Relaxed structures from a DFT study of Re at the coincidence interface of Mo(110) with Ti-terminated TiN(111)

They can include metastable forms and reference structures, such as a clean host or a free molecule. Learned potentials proposed many of the starting structures, and made any amorphous part.

A periodic cell (Mo83N39ReTi52), relaxed in r2SCAN with the first 40 atoms held:
175
Lattice="7.2762 2.5725 0 -1.819 12.8626 0 1.4082 1.3979 23.1221" pbc="T T T"
N 3.259 3.461 18.85
N 6.189 3.461 18.849
N 0.016 13.747 18.849
N 1.681 6.017 18.855
N 4.643 6.024 18.851
N 7.595 6.029 18.851
N 3.031 8.578 18.867
N 5.992 8.583 18.862
N 7.358 11.148 18.868
N 1.496 11.155 18.86
N 4.421 11.15 18.865
N 2.935 13.741 18.851
N 5.852 13.734 18.855
Ti 1.846 2.611 20.042
Ti 4.768 2.605 20.049
Ti 3.209 5.189 20.025
Ti 6.176 5.189 20.032
Ti 1.546 7.737 20.031
Ti 4.521 7.745 20.024
Ti 7.502 7.755 20.022
Ti 2.92 10.304 20.05
Ti 5.861 10.306 20.041
Ti -0.001 10.304 20.053
Ti 1.472 12.885 20.053
Ti 4.369 12.88 20.054
Ti 5.852 15.462 20.052
Mo 3.229 3.897 22.427
Mo 5.931 3.897 22.409
Mo 2.426 6.517 22.389
Mo 5.132 6.501 22.402
Mo 7.82 6.482 22.423
Mo 1.534 9.121 22.399
Mo 4.26 9.118 22.399
Mo 6.982 9.105 22.392
Mo 0.562 11.66 22.371
Mo 3.323 11.675 22.378
Mo 6.073 11.687 22.39
Mo -0.437 14.193 22.389
Mo 2.311 14.204 22.375
Mo 5.072 14.217 22.37
Mo 0.951 1.242 1.496
Mo 0.053 3.821 1.526
Mo 2.772 3.82 1.519
Mo 5.498 3.818 1.508
Mo 1.892 6.394 1.51
Mo 4.612 6.394 1.522
Mo 0.977 8.973 1.474
Mo 3.711 8.971 1.483
Mo 6.442 8.968 1.495
Mo 0.048 11.541 1.47
Mo 2.782 11.545 1.467
Mo 5.518 11.547 1.469
Mo 1.862 14.106 1.486
Mo 4.592 14.11 1.475
Mo 1.873 2.534 3.728
Mo 4.598 2.534 3.721
Mo 0.963 5.109 3.728
Mo 3.693 5.107 3.731
Mo 6.423 5.105 3.729
Mo 0.056 7.683 3.71
Mo 2.781 7.682 3.715
Mo 5.509 7.682 3.722
Mo -0.853 10.254 3.699
Mo 1.877 10.254 3.703
Mo 4.605 10.254 3.705
Mo 0.96 12.826 3.708
Mo 3.692 12.826 3.703
Mo 5.505 15.398 3.714
Mo 0.964 8.971 5.935
Mo 3.694 8.966 5.945
Mo 6.42 8.966 5.95
Mo 0.054 11.543 5.942
Mo 2.782 11.543 5.939
Mo 5.51 11.542 5.939
Mo 4.606 14.114 5.948
Mo 0.966 1.251 5.961
Mo 0.047 3.824 5.966
Mo 2.776 3.824 5.968
Mo 5.509 3.823 5.966
Mo 1.868 6.396 5.956
Mo 4.594 6.392 5.955
Mo 1.878 14.113 5.955
Mo 1.876 10.252 8.144
Mo 4.597 10.252 8.145
Mo 1.875 2.536 8.2
Mo 4.61 2.54 8.193
Mo 0.944 5.107 8.191
Mo 3.681 5.106 8.198
Mo 6.418 5.105 8.199
Mo 0.034 7.679 8.158
Mo 2.761 7.681 8.169
Mo 5.493 7.68 8.183
Mo -0.844 10.257 8.151
Mo 0.976 12.835 8.173
Mo 3.705 12.833 8.164
Mo 5.522 15.405 8.184
Mo 1.018 1.268 10.411
Mo 2.763 3.819 10.411
Mo 5.531 3.832 10.414
Mo 1.788 6.364 10.39
Mo 4.54 6.368 10.392
Mo 7.275 6.379 10.405
Mo 3.643 8.949 10.396
Re 6.344 8.931 10.386
Mo 0.907 8.952 10.395
Mo 5.497 11.546 10.372
Mo 0.12 11.578 10.364
Mo 2.809 11.567 10.359
Mo 1.951 14.144 10.401
Mo 4.684 14.151 10.384
Ti 1.81 2.6 12.727
Ti 4.706 2.594 12.729
Ti 0.349 5.183 12.723
Ti 3.277 5.181 12.727
Ti 6.188 5.174 12.728
Ti 4.686 7.752 12.74
Ti 6.018 10.294 12.741
Ti 1.424 12.873 12.736
Ti 4.363 12.865 12.745
Ti 5.787 15.45 12.731
Ti 1.724 7.747 12.759
Ti 0.045 10.29 12.755
Ti 3.023 10.297 12.762
N 3.258 1.736 13.93
N 1.779 4.329 13.915
N 4.7 4.322 13.922
N 7.618 4.315 13.927
N 0.234 6.903 13.908
N 3.19 6.906 13.912
N 6.128 6.906 13.91
N 1.578 9.462 13.928
N 4.546 9.47 13.915
N 0.011 12.019 13.932
N 2.949 12.023 13.931
N 5.897 12.025 13.927
N 4.36 14.593 13.931
Ti 3.225 3.463 15.126
Ti 6.151 3.458 15.127
Ti 1.707 6.043 15.13
Ti 4.643 6.043 15.129
Ti 7.574 6.041 15.127
Ti 0.141 8.605 15.136
Ti 3.095 8.611 15.139
Ti 6.04 8.617 15.132
Ti 1.518 11.169 15.132
Ti 4.468 11.172 15.134
Ti -0.018 13.743 15.125
Ti 2.914 13.739 15.126
Ti 5.85 13.74 15.128
N 1.794 2.598 16.384
N 4.721 2.597 16.387
N 3.201 5.17 16.381
N 6.139 5.171 16.382
N 1.633 7.74 16.39
N 4.585 7.741 16.386
N 7.533 7.742 16.382
N 0.068 10.311 16.398
N 3.011 10.312 16.398
N 5.958 10.312 16.394
N 1.478 12.884 16.395
N 4.409 12.883 16.396
N 5.828 15.457 16.391
Ti 1.749 4.311 17.647
Ti 3.123 6.874 17.641
Ti 6.075 6.879 17.642
Ti 1.564 9.437 17.648
Ti 4.504 9.437 17.645
Ti 7.449 9.44 17.643
Ti 5.905 12.012 17.65
Ti 4.694 4.314 17.651
Ti 7.633 4.314 17.654
Ti 0.048 12.02 17.653
Ti 2.975 12.016 17.651
Ti 1.47 14.603 17.655
Ti 4.398 14.598 17.654

A periodic cell (Mo83N39ReTi52), relaxed in r2SCAN with the first 40 atoms held:
175
Lattice="7.2762 2.5725 0 -1.819 12.8626 0 1.4082 1.3979 23.1221" pbc="T T T"
N 3.259 3.461 18.85
N 6.189 3.461 18.849
N 0.016 13.747 18.849
N 1.681 6.017 18.855
N 4.643 6.024 18.851
N 7.595 6.029 18.851
N 3.031 8.578 18.867
N 5.992 8.583 18.862
N 7.358 11.148 18.868
N 1.496 11.155 18.86
N 4.421 11.15 18.865
N 2.935 13.741 18.851
N 5.852 13.734 18.855
Ti 1.846 2.611 20.042
Ti 4.768 2.605 20.049
Ti 3.209 5.189 20.025
Ti 6.176 5.189 20.032
Ti 1.546 7.737 20.031
Ti 4.521 7.745 20.024
Ti 7.502 7.755 20.022
Ti 2.92 10.304 20.05
Ti 5.861 10.306 20.041
Ti -0.001 10.304 20.053
Ti 1.472 12.885 20.053
Ti 4.369 12.88 20.054
Ti 5.852 15.462 20.052
Mo 3.229 3.897 22.427
Mo 5.931 3.897 22.409
Mo 2.426 6.517 22.389
Mo 5.132 6.501 22.402
Mo 7.82 6.482 22.423
Mo 1.534 9.121 22.399
Mo 4.26 9.118 22.399
Mo 6.982 9.105 22.392
Mo 0.562 11.66 22.371
Mo 3.323 11.675 22.378
Mo 6.073 11.687 22.39
Mo -0.437 14.193 22.389
Mo 2.311 14.204 22.375
Mo 5.072 14.217 22.37
Mo 0.951 1.242 1.497
Mo 0.053 3.821 1.525
Mo 2.772 3.82 1.519
Mo 5.498 3.817 1.507
Mo 1.891 6.394 1.51
Mo 4.611 6.394 1.523
Mo 0.977 8.973 1.474
Mo 3.711 8.971 1.482
Mo 6.442 8.967 1.496
Mo 0.048 11.542 1.469
Mo 2.782 11.545 1.468
Mo 5.518 11.547 1.469
Mo 1.862 14.106 1.485
Mo 4.592 14.11 1.476
Mo 1.873 2.533 3.726
Mo 4.598 2.535 3.721
Mo 0.963 5.108 3.727
Mo 3.693 5.106 3.73
Mo 6.422 5.106 3.731
Mo 0.056 7.682 3.711
Mo 2.781 7.682 3.716
Mo 5.509 7.682 3.721
Mo -0.853 10.253 3.701
Mo 1.876 10.254 3.701
Mo 4.605 10.254 3.706
Mo 0.959 12.826 3.707
Mo 3.692 12.826 3.702
Mo 5.505 15.398 3.715
Mo 0.964 8.967 5.941
Mo 3.694 8.969 5.939
Mo 6.422 8.965 5.949
Mo 0.054 11.543 5.942
Mo 2.78 11.543 5.937
Mo 5.51 11.541 5.939
Mo 4.605 14.114 5.949
Mo 0.965 1.25 5.962
Mo 0.046 3.82 5.961
Mo 2.777 3.824 5.968
Mo 5.507 3.824 5.968
Mo 1.871 6.393 5.955
Mo 4.595 6.396 5.962
Mo 1.877 14.113 5.954
Mo 1.876 10.254 8.142
Mo 4.593 10.251 8.144
Mo 1.877 2.535 8.198
Mo 4.608 2.54 8.196
Mo 0.949 5.103 8.19
Mo 3.678 5.105 8.198
Mo 6.416 5.106 8.202
Mo 0.042 7.677 8.156
Mo 2.758 7.678 8.173
Mo 5.49 7.678 8.183
Mo -0.845 10.257 8.152
Mo 0.975 12.834 8.173
Mo 3.706 12.833 8.162
Mo 5.521 15.406 8.184
Mo 1.019 1.272 10.411
Mo 2.758 3.821 10.414
Mo 5.528 3.834 10.413
Re 1.797 6.354 10.386
Mo 4.524 6.368 10.398
Mo 7.288 6.379 10.403
Mo 3.621 8.937 10.396
Mo 6.364 8.936 10.39
Mo 0.916 8.956 10.389
Mo 5.492 11.548 10.376
Mo 0.118 11.58 10.365
Mo 2.808 11.569 10.359
Mo 1.953 14.142 10.402
Mo 4.686 14.151 10.383
Ti 1.812 2.597 12.729
Ti 4.705 2.595 12.728
Ti 0.359 5.183 12.727
Ti 3.276 5.182 12.721
Ti 6.187 5.178 12.726
Ti 1.718 7.732 12.734
Ti 4.69 7.75 12.746
Ti 1.424 12.873 12.736
Ti 4.36 12.868 12.745
Ti 5.787 15.451 12.731
Ti 0.047 10.289 12.755
Ti 3.024 10.294 12.759
Ti 6.004 10.308 12.765
N 3.259 1.736 13.931
N 1.78 4.329 13.915
N 4.7 4.323 13.921
N 7.617 4.315 13.927
N 0.233 6.903 13.907
N 3.186 6.906 13.905
N 6.13 6.905 13.913
N 1.578 9.46 13.924
N 4.543 9.468 13.921
N 0.011 12.019 13.931
N 2.947 12.022 13.931
N 5.896 12.029 13.932
N 4.36 14.594 13.932
Ti 3.225 3.464 15.126
Ti 6.151 3.458 15.125
Ti 1.705 6.046 15.129
Ti 4.642 6.042 15.128
Ti 7.574 6.041 15.127
Ti 0.143 8.604 15.137
Ti 3.091 8.611 15.134
Ti 6.041 8.615 15.136
Ti 1.516 11.17 15.132
Ti 4.465 11.172 15.137
Ti -0.017 13.743 15.126
Ti 2.913 13.74 15.126
Ti 5.85 13.739 15.128
N 1.794 2.598 16.384
N 4.721 2.597 16.387
N 3.2 5.17 16.38
N 6.138 5.171 16.381
N 1.633 7.74 16.39
N 4.583 7.741 16.385
N 7.533 7.742 16.382
N 0.068 10.311 16.398
N 3.01 10.311 16.397
N 5.958 10.313 16.395
N 1.478 12.884 16.395
N 4.408 12.884 16.398
N 5.827 15.458 16.391
Ti 1.749 4.311 17.647
Ti 3.123 6.874 17.64
Ti 6.075 6.879 17.643
Ti 1.563 9.437 17.648
Ti 4.504 9.437 17.646
Ti 7.449 9.44 17.643
Ti 5.905 12.012 17.65
Ti 4.694 4.314 17.651
Ti 7.633 4.314 17.654
Ti 0.048 12.02 17.652
Ti 2.975 12.016 17.652
Ti 1.47 14.602 17.655
Ti 4.398 14.598 17.654

A periodic cell (Mo83N39ReTi52), relaxed in r2SCAN with the first 40 atoms held:
175
Lattice="7.2762 2.5725 0 -1.819 12.8626 0 1.4082 1.3979 23.1221" pbc="T T T"
N 3.259 3.461 18.85
N 6.189 3.461 18.849
N 0.016 13.747 18.849
N 1.681 6.017 18.855
N 4.643 6.024 18.851
N 7.595 6.029 18.851
N 3.031 8.578 18.867
N 5.992 8.583 18.862
N 7.358 11.148 18.868
N 1.496 11.155 18.86
N 4.421 11.15 18.865
N 2.935 13.741 18.851
N 5.852 13.734 18.855
Ti 1.846 2.611 20.042
Ti 4.768 2.605 20.049
Ti 3.209 5.189 20.025
Ti 6.176 5.189 20.032
Ti 1.546 7.737 20.031
Ti 4.521 7.745 20.024
Ti 7.502 7.755 20.022
Ti 2.92 10.304 20.05
Ti 5.861 10.306 20.041
Ti -0.001 10.304 20.053
Ti 1.472 12.885 20.053
Ti 4.369 12.88 20.054
Ti 5.852 15.462 20.052
Mo 3.229 3.897 22.427
Mo 5.931 3.897 22.409
Mo 2.426 6.517 22.389
Mo 5.132 6.501 22.402
Mo 7.82 6.482 22.423
Mo 1.534 9.121 22.399
Mo 4.26 9.118 22.399
Mo 6.982 9.105 22.392
Mo 0.562 11.66 22.371
Mo 3.323 11.675 22.378
Mo 6.073 11.687 22.39
Mo -0.437 14.193 22.389
Mo 2.311 14.204 22.375
Mo 5.072 14.217 22.37
Mo 0.953 1.244 1.497
Mo 0.055 3.822 1.527
Mo 2.775 3.821 1.519
Mo 5.5 3.818 1.508
Mo 1.894 6.396 1.511
Mo 4.614 6.395 1.522
Mo 0.979 8.975 1.474
Mo 3.713 8.972 1.482
Mo 6.444 8.969 1.495
Mo 0.05 11.543 1.469
Mo 2.784 11.547 1.467
Mo 5.52 11.548 1.469
Mo 1.864 14.107 1.485
Mo 4.594 14.111 1.475
Mo 1.879 2.536 3.727
Mo 4.603 2.538 3.719
Mo 0.967 5.111 3.728
Mo 3.699 5.109 3.73
Mo 6.428 5.108 3.731
Mo 0.059 7.685 3.711
Mo 2.786 7.685 3.716
Mo 5.513 7.686 3.723
Mo -0.849 10.257 3.698
Mo 1.881 10.256 3.701
Mo 4.609 10.257 3.705
Mo 0.964 12.829 3.707
Mo 3.696 12.829 3.701
Mo 5.511 15.4 3.715
Mo 0.965 8.971 5.934
Mo 3.695 8.973 5.945
Mo 6.423 8.972 5.95
Mo 0.062 11.546 5.945
Mo 2.786 11.548 5.939
Mo 5.512 11.548 5.937
Mo 4.614 14.12 5.945
Mo 0.975 1.253 5.963
Mo 0.056 3.826 5.963
Mo 2.785 3.827 5.966
Mo 5.517 3.827 5.966
Mo 1.876 6.398 5.953
Mo 4.604 6.399 5.958
Mo 1.886 14.116 5.957
Mo 1.886 10.264 8.148
Mo 4.598 10.265 8.145
Mo 1.886 2.537 8.2
Mo 4.617 2.542 8.194
Mo 0.954 5.109 8.187
Mo 3.689 5.108 8.194
Mo 6.426 5.107 8.197
Mo 0.045 7.691 8.153
Mo 2.768 7.688 8.165
Mo 5.497 7.685 8.18
Mo -0.837 10.264 8.154
Mo 0.986 12.838 8.176
Mo 3.711 12.84 8.164
Mo 5.531 15.407 8.188
Mo 1.021 1.266 10.411
Mo 2.766 3.818 10.411
Mo 5.532 3.828 10.414
Mo 1.81 6.362 10.384
Mo 4.544 6.363 10.391
Mo 7.287 6.374 10.402
Mo 6.362 8.943 10.387
Mo 0.933 8.976 10.392
Mo 3.636 8.959 10.39
Mo 0.141 11.577 10.372
Re 2.824 11.579 10.354
Mo 5.49 11.555 10.38
Mo 1.962 14.14 10.404
Mo 4.687 14.147 10.384
Ti 1.811 2.595 12.727
Ti 4.705 2.591 12.729
Ti 0.349 5.177 12.733
Ti 3.276 5.178 12.729
Ti 6.187 5.174 12.728
Ti 4.676 7.752 12.743
Ti 3.018 10.31 12.736
Ti 1.423 12.865 12.725
Ti 4.352 12.863 12.739
Ti 5.785 15.447 12.729
Ti 1.71 7.747 12.754
Ti 0.034 10.29 12.761
Ti 6.01 10.305 12.765
N 3.257 1.732 13.928
N 1.778 4.327 13.918
N 4.698 4.321 13.922
N 7.616 4.313 13.926
N 0.231 6.902 13.914
N 3.183 6.907 13.91
N 6.124 6.904 13.912
N 1.576 9.464 13.923
N 4.539 9.471 13.916
N 0.009 12.018 13.932
N 2.945 12.02 13.93
N 5.89 12.027 13.932
N 4.358 14.59 13.93
Ti 3.224 3.462 15.128
Ti 6.149 3.457 15.126
Ti 1.704 6.045 15.132
Ti 4.641 6.043 15.13
Ti 7.572 6.038 15.128
Ti 0.139 8.604 15.14
Ti 3.091 8.613 15.134
Ti 6.04 8.615 15.135
Ti 1.514 11.167 15.129
Ti 4.464 11.17 15.134
Ti -0.019 13.741 15.124
Ti 2.91 13.74 15.125
Ti 5.846 13.739 15.129
N 1.793 2.597 16.384
N 4.72 2.596 16.387
N 3.199 5.169 16.381
N 6.137 5.17 16.382
N 1.632 7.741 16.39
N 4.582 7.741 16.385
N 7.531 7.741 16.383
N 0.066 10.311 16.398
N 3.008 10.312 16.396
N 5.956 10.312 16.395
N 1.477 12.883 16.394
N 4.407 12.882 16.396
N 5.827 15.457 16.391
Ti 1.748 4.31 17.647
Ti 3.123 6.873 17.642
Ti 6.074 6.879 17.643
Ti 1.563 9.437 17.648
Ti 4.503 9.437 17.646
Ti 7.448 9.44 17.643
Ti 4.693 4.313 17.651
Ti 7.632 4.314 17.654
Ti 0.048 12.02 17.653
Ti 2.974 12.016 17.651
Ti 5.904 12.012 17.651
Ti 1.47 14.602 17.655
Ti 4.398 14.598 17.654

A periodic cell (Mo83N39ReTi52), relaxed in r2SCAN with the first 40 atoms held:
175
Lattice="7.2762 2.5725 0 -1.819 12.8626 0 1.4082 1.3979 23.1221" pbc="T T T"
N 3.259 3.461 18.85
N 6.189 3.461 18.849
N 0.016 13.747 18.849
N 1.681 6.017 18.855
N 4.643 6.024 18.851
N 7.595 6.029 18.851
N 3.031 8.578 18.867
N 5.992 8.583 18.862
N 7.358 11.148 18.868
N 1.496 11.155 18.86
N 4.421 11.15 18.865
N 2.935 13.741 18.851
N 5.852 13.734 18.855
Ti 1.846 2.611 20.042
Ti 4.768 2.605 20.049
Ti 3.209 5.189 20.025
Ti 6.176 5.189 20.032
Ti 1.546 7.737 20.031
Ti 4.521 7.745 20.024
Ti 7.502 7.755 20.022
Ti 2.92 10.304 20.05
Ti 5.861 10.306 20.041
Ti -0.001 10.304 20.053
Ti 1.472 12.885 20.053
Ti 4.369 12.88 20.054
Ti 5.852 15.462 20.052
Mo 3.229 3.897 22.427
Mo 5.931 3.897 22.409
Mo 2.426 6.517 22.389
Mo 5.132 6.501 22.402
Mo 7.82 6.482 22.423
Mo 1.534 9.121 22.399
Mo 4.26 9.118 22.399
Mo 6.982 9.105 22.392
Mo 0.562 11.66 22.371
Mo 3.323 11.675 22.378
Mo 6.073 11.687 22.39
Mo -0.437 14.193 22.389
Mo 2.311 14.204 22.375
Mo 5.072 14.217 22.37
Mo 0.951 1.242 1.497
Mo 0.053 3.821 1.526
Mo 2.773 3.82 1.52
Mo 5.498 3.817 1.507
Mo 1.892 6.394 1.51
Mo 4.612 6.394 1.523
Mo 0.977 8.973 1.475
Mo 3.711 8.971 1.482
Mo 6.443 8.968 1.495
Mo 0.048 11.542 1.469
Mo 2.782 11.545 1.467
Mo 5.518 11.547 1.469
Mo 1.862 14.106 1.485
Mo 4.593 14.109 1.476
Mo 1.874 2.534 3.727
Mo 4.599 2.535 3.721
Mo 0.963 5.109 3.729
Mo 3.694 5.107 3.729
Mo 6.424 5.107 3.731
Mo 0.056 7.683 3.709
Mo 2.781 7.683 3.716
Mo 5.509 7.683 3.723
Mo -0.852 10.254 3.701
Mo 1.878 10.254 3.702
Mo 4.606 10.255 3.705
Mo 0.96 12.826 3.708
Mo 3.692 12.827 3.701
Mo 5.507 15.399 3.715
Mo 1.869 6.392 5.949
Mo 0.964 8.968 5.941
Mo 3.692 8.967 5.945
Mo 0.057 11.543 5.944
Mo 2.783 11.543 5.94
Mo 5.51 11.546 5.932
Mo 4.606 14.115 5.948
Mo 0.967 1.251 5.962
Mo 0.047 3.824 5.965
Mo 2.779 3.823 5.966
Mo 5.511 3.824 5.965
Mo 4.596 6.396 5.961
Mo 6.419 8.969 5.951
Mo 1.879 14.114 5.955
Mo 1.88 10.254 8.145
Mo 4.592 10.252 8.148
Mo 1.878 2.536 8.197
Mo 4.611 2.539 8.193
Mo 0.948 5.109 8.191
Mo 3.683 5.105 8.195
Mo 6.418 5.106 8.2
Mo 0.038 7.683 8.153
Mo 2.766 7.685 8.172
Mo 5.489 7.682 8.182
Mo -0.844 10.255 8.153
Mo 0.977 12.835 8.175
Mo 3.707 12.834 8.164
Mo 5.523 15.406 8.184
Mo 1.016 1.271 10.411
Mo 2.765 3.817 10.411
Mo 5.531 3.827 10.414
Mo 1.808 6.364 10.386
Mo 4.529 6.367 10.392
Mo 7.281 6.377 10.402
Re 3.626 8.946 10.395
Mo 6.34 8.94 10.389
Mo 0.929 8.964 10.394
Mo 5.489 11.545 10.378
Mo 0.121 11.577 10.364
Mo 2.816 11.566 10.356
Mo 1.95 14.144 10.402
Mo 4.686 14.149 10.384
Ti 1.81 2.598 12.729
Ti 4.706 2.592 12.73
Ti 0.35 5.18 12.732
Ti 3.277 5.177 12.73
Ti 6.185 5.177 12.726
Ti 4.675 7.755 12.73
Ti 3.03 10.286 12.744
Ti 1.425 12.87 12.734
Ti 4.36 12.865 12.746
Ti 5.787 15.45 12.731
Ti 1.714 7.746 12.754
Ti 0.044 10.292 12.756
Ti 6.016 10.308 12.763
N 3.258 1.735 13.93
N 1.778 4.328 13.917
N 4.7 4.322 13.922
N 7.616 4.315 13.927
N 0.233 6.902 13.913
N 3.187 6.907 13.908
N 6.125 6.907 13.91
N 1.58 9.463 13.925
N 4.544 9.469 13.915
N 0.011 12.019 13.932
N 2.948 12.02 13.928
N 5.895 12.027 13.932
N 4.36 14.593 13.932
Ti 3.225 3.463 15.128
Ti 6.151 3.458 15.126
Ti 1.706 6.045 15.132
Ti 4.641 6.044 15.128
Ti 7.573 6.04 15.127
Ti 0.143 8.605 15.14
Ti 3.093 8.611 15.136
Ti 6.04 8.615 15.133
Ti 1.518 11.168 15.129
Ti 4.465 11.173 15.134
Ti -0.018 13.742 15.125
Ti 2.913 13.74 15.126
Ti 5.85 13.739 15.128
N 1.793 2.598 16.384
N 4.721 2.596 16.388
N 3.2 5.17 16.381
N 6.138 5.171 16.381
N 1.633 7.741 16.39
N 4.584 7.742 16.385
N 7.532 7.742 16.382
N 0.068 10.311 16.398
N 3.01 10.311 16.397
N 5.957 10.312 16.395
N 1.478 12.883 16.394
N 4.408 12.883 16.397
N 5.828 15.458 16.391
Ti 1.749 4.311 17.647
Ti 3.123 6.874 17.641
Ti 6.075 6.879 17.642
Ti 1.564 9.437 17.648
Ti 4.504 9.437 17.646
Ti 7.449 9.44 17.643
Ti 4.694 4.313 17.651
Ti 7.633 4.314 17.654
Ti 0.048 12.02 17.653
Ti 2.975 12.016 17.651
Ti 5.905 12.012 17.65
Ti 1.47 14.602 17.655
Ti 4.398 14.598 17.654

A periodic cell (Mo83N39ReTi52), relaxed in r2SCAN with the first 40 atoms held:
175
Lattice="7.2762 2.5725 0 -1.819 12.8626 0 1.4082 1.3979 23.1221" pbc="T T T"
N 3.259 3.461 18.85
N 6.189 3.461 18.849
N 0.016 13.747 18.849
N 1.681 6.017 18.855
N 4.643 6.024 18.851
N 7.595 6.029 18.851
N 3.031 8.578 18.867
N 5.992 8.583 18.862
N 7.358 11.148 18.868
N 1.496 11.155 18.86
N 4.421 11.15 18.865
N 2.935 13.741 18.851
N 5.852 13.734 18.855
Ti 1.846 2.611 20.042
Ti 4.768 2.605 20.049
Ti 3.209 5.189 20.025
Ti 6.176 5.189 20.032
Ti 1.546 7.737 20.031
Ti 4.521 7.745 20.024
Ti 7.502 7.755 20.022
Ti 2.92 10.304 20.05
Ti 5.861 10.306 20.041
Ti -0.001 10.304 20.053
Ti 1.472 12.885 20.053
Ti 4.369 12.88 20.054
Ti 5.852 15.462 20.052
Mo 3.229 3.897 22.427
Mo 5.931 3.897 22.409
Mo 2.426 6.517 22.389
Mo 5.132 6.501 22.402
Mo 7.82 6.482 22.423
Mo 1.534 9.121 22.399
Mo 4.26 9.118 22.399
Mo 6.982 9.105 22.392
Mo 0.562 11.66 22.371
Mo 3.323 11.675 22.378
Mo 6.073 11.687 22.39
Mo -0.437 14.193 22.389
Mo 2.311 14.204 22.375
Mo 5.072 14.217 22.37
Mo 0.952 1.242 1.497
Mo 0.054 3.821 1.526
Mo 2.773 3.82 1.519
Mo 5.499 3.817 1.507
Mo 1.892 6.394 1.511
Mo 4.613 6.394 1.522
Mo 0.978 8.973 1.474
Mo 3.712 8.97 1.483
Mo 6.443 8.968 1.495
Mo 0.049 11.542 1.469
Mo 2.783 11.546 1.467
Mo 5.519 11.547 1.47
Mo 1.863 14.106 1.486
Mo 4.593 14.11 1.475
Mo 1.874 2.533 3.727
Mo 4.6 2.534 3.72
Mo 0.966 5.108 3.727
Mo 3.696 5.106 3.73
Mo 6.425 5.105 3.73
Mo 0.058 7.682 3.711
Mo 2.784 7.682 3.716
Mo 5.511 7.682 3.722
Mo -0.851 10.253 3.7
Mo 1.879 10.253 3.703
Mo 4.607 10.255 3.705
Mo 0.961 12.826 3.708
Mo 3.693 12.826 3.702
Mo 5.507 15.398 3.715
Mo 0.968 8.966 5.941
Mo 3.697 8.965 5.945
Mo 6.426 8.968 5.945
Mo 0.057 11.543 5.943
Mo 2.783 11.543 5.937
Mo 5.511 11.543 5.936
Mo 4.608 14.114 5.948
Mo 0.967 1.251 5.963
Mo 0.05 3.823 5.966
Mo 2.78 3.821 5.964
Mo 5.512 3.824 5.968
Mo 1.875 6.393 5.955
Mo 4.601 6.394 5.96
Mo 1.88 14.113 5.955
Mo 1.881 10.254 8.143
Mo 4.598 10.253 8.141
Mo 1.879 2.537 8.202
Mo 4.614 2.539 8.194
Mo 0.952 5.103 8.192
Mo 3.688 5.1 8.195
Mo 6.417 5.107 8.201
Mo 0.04 7.678 8.154
Mo 2.771 7.675 8.172
Mo 5.493 7.676 8.185
Mo -0.839 10.257 8.15
Mo 0.979 12.836 8.173
Mo 3.709 12.833 8.163
Mo 5.524 15.407 8.187
Mo 1.021 1.275 10.411
Mo 2.777 3.821 10.411
Mo 5.529 3.835 10.417
Mo 1.817 6.358 10.388
Re 4.54 6.358 10.396
Mo 7.277 6.378 10.408
Mo 3.635 8.94 10.391
Mo 6.347 8.926 10.388
Mo 0.918 8.957 10.393
Mo 0.126 11.58 10.364
Mo 2.813 11.571 10.359
Mo 5.495 11.551 10.376
Mo 1.958 14.146 10.402
Mo 4.694 14.149 10.385
Ti 1.811 2.601 12.727
Ti 4.708 2.594 12.729
Ti 0.359 5.179 12.734
Ti 3.287 5.185 12.719
Ti 6.186 5.179 12.721
Ti 4.681 7.738 12.725
Ti 1.424 12.874 12.736
Ti 4.359 12.867 12.746
Ti 5.786 15.453 12.729
Ti 1.701 7.748 12.763
Ti 0.042 10.294 12.755
Ti 3.024 10.293 12.758
Ti 6.006 10.304 12.759
N 3.258 1.737 13.93
N 1.781 4.329 13.915
N 4.7 4.324 13.919
N 7.617 4.316 13.925
N 0.228 6.901 13.915
N 3.184 6.907 13.904
N 6.125 6.906 13.908
N 1.576 9.463 13.929
N 4.542 9.467 13.917
N 0.01 12.021 13.932
N 2.946 12.022 13.931
N 5.894 12.027 13.93
N 4.36 14.594 13.932
Ti 3.225 3.464 15.126
Ti 6.151 3.46 15.125
Ti 1.705 6.044 15.134
Ti 4.64 6.045 15.127
Ti 7.573 6.039 15.126
Ti 0.139 8.605 15.14
Ti 3.093 8.611 15.138
Ti 6.037 8.616 15.131
Ti 1.516 11.168 15.131
Ti 4.463 11.174 15.136
Ti -0.018 13.744 15.125
Ti 2.912 13.741 15.126
Ti 5.848 13.741 15.129
N 1.793 2.599 16.383
N 4.721 2.597 16.387
N 3.2 5.17 16.381
N 6.137 5.171 16.381
N 1.631 7.741 16.391
N 4.583 7.741 16.385
N 7.531 7.741 16.382
N 0.067 10.312 16.399
N 3.009 10.312 16.397
N 5.956 10.312 16.395
N 1.478 12.885 16.394
N 4.408 12.883 16.397
N 5.827 15.459 16.391
Ti 1.749 4.311 17.647
Ti 3.123 6.873 17.641
Ti 6.075 6.879 17.642
Ti 1.564 9.437 17.648
Ti 4.503 9.437 17.645
Ti 7.449 9.44 17.643
Ti 4.694 4.313 17.65
Ti 7.633 4.314 17.654
Ti 0.048 12.021 17.653
Ti 2.974 12.016 17.651
Ti 5.904 12.012 17.651
Ti 1.47 14.603 17.655
Ti 4.398 14.598 17.654
